Relaxed point defects in Zr2SiCr2O12 (Pbcn)

Each is one defect in a periodic cell, named by the atoms that it adds and removes. Nearby atoms may have rearranged, and its site needn't be the most stable one. Unless it was free, the lattice is the bulk crystal's, which may come from another functional.

One interstitial Cu atom (Cr8CuO48Si4Zr8, net moment 1 μB), relaxed in r2SCAN with the lattice free:
69
Lattice="-0.0146 9.2395 0.005 -0.0585 9.2445 9.2937 12.9154 18.4585 -0.0521" pbc="T T T"
O 9.437 15.389 -0.033
O 2.945 7.55 0.088
Zr 11.436 25.157 0.213
Zr 7.898 20.532 0.278
O 0.336 7.797 0.667
O 6.039 12.225 0.732
O 1.96 9.929 0.869
O 4.61 14.518 0.886
Cr 4.572 12.896 1.024
Cr 1.844 8.305 1.063
O 5.662 17.26 1.233
O 12.071 23.606 1.229
O 1.052 3.206 1.516
O 7.579 19.093 1.557
O 8.584 21.84 1.97
O 10.721 26.247 2.032
Si 0.071 4.292 2.298
Si 6.479 18.162 2.298
O 4.035 12.471 2.541
O 2.145 7.966 2.624
Cu 2.138 11.658 2.866
O 1.055 5.298 3.099
O 5.425 19.133 3.059
O 7.226 17.179 3.343
O 12.059 21.89 3.252
Cr 8.27 22.128 3.542
Cr 11.028 26.708 3.565
O 10.971 28.329 3.677
O 8.38 23.727 3.825
O 6.745 21.62 3.897
O 12.517 26.175 3.991
Zr 4.945 20.542 4.309
Zr 1.48 6.725 4.391
O 2.875 10.909 4.427
O 9.363 21.336 4.486
O 9.908 26.061 4.596
O 3.493 15.5 4.715
Zr 7.913 16.336 4.943
Zr 11.427 30.186 4.859
O 0.279 10.742 5.23
O 4.477 13.135 5.442
O 6.085 15.261 5.352
O 1.939 8.544 5.465
Cr 1.818 10.174 5.638
Cr 4.575 14.739 5.706
O 0.81 15.013 5.948
O 5.549 19.66 5.91
O 11.793 31.637 6.119
O 7.422 17.767 6.171
O 10.695 28.966 6.63
O 8.634 24.366 6.688
Si 6.351 18.706 6.947
Si 12.778 32.645 6.915
O 2.139 10.712 7.191
O 4.233 15.046 7.268
O 5.274 17.75 7.686
O 11.919 33.703 7.784
O 0.805 13.299 7.957
O 7.142 19.637 8.007
Cr 8.247 24.007 8.225
Cr 10.983 28.657 8.199
O 8.194 22.392 8.401
O 10.876 27.056 8.47
O 6.78 24.637 8.581
O 12.486 29.187 8.609
Zr 1.447 11.73 8.875
Zr 4.904 16.346 8.982
O 9.867 29.426 9.147
O 3.395 21.531 9.246
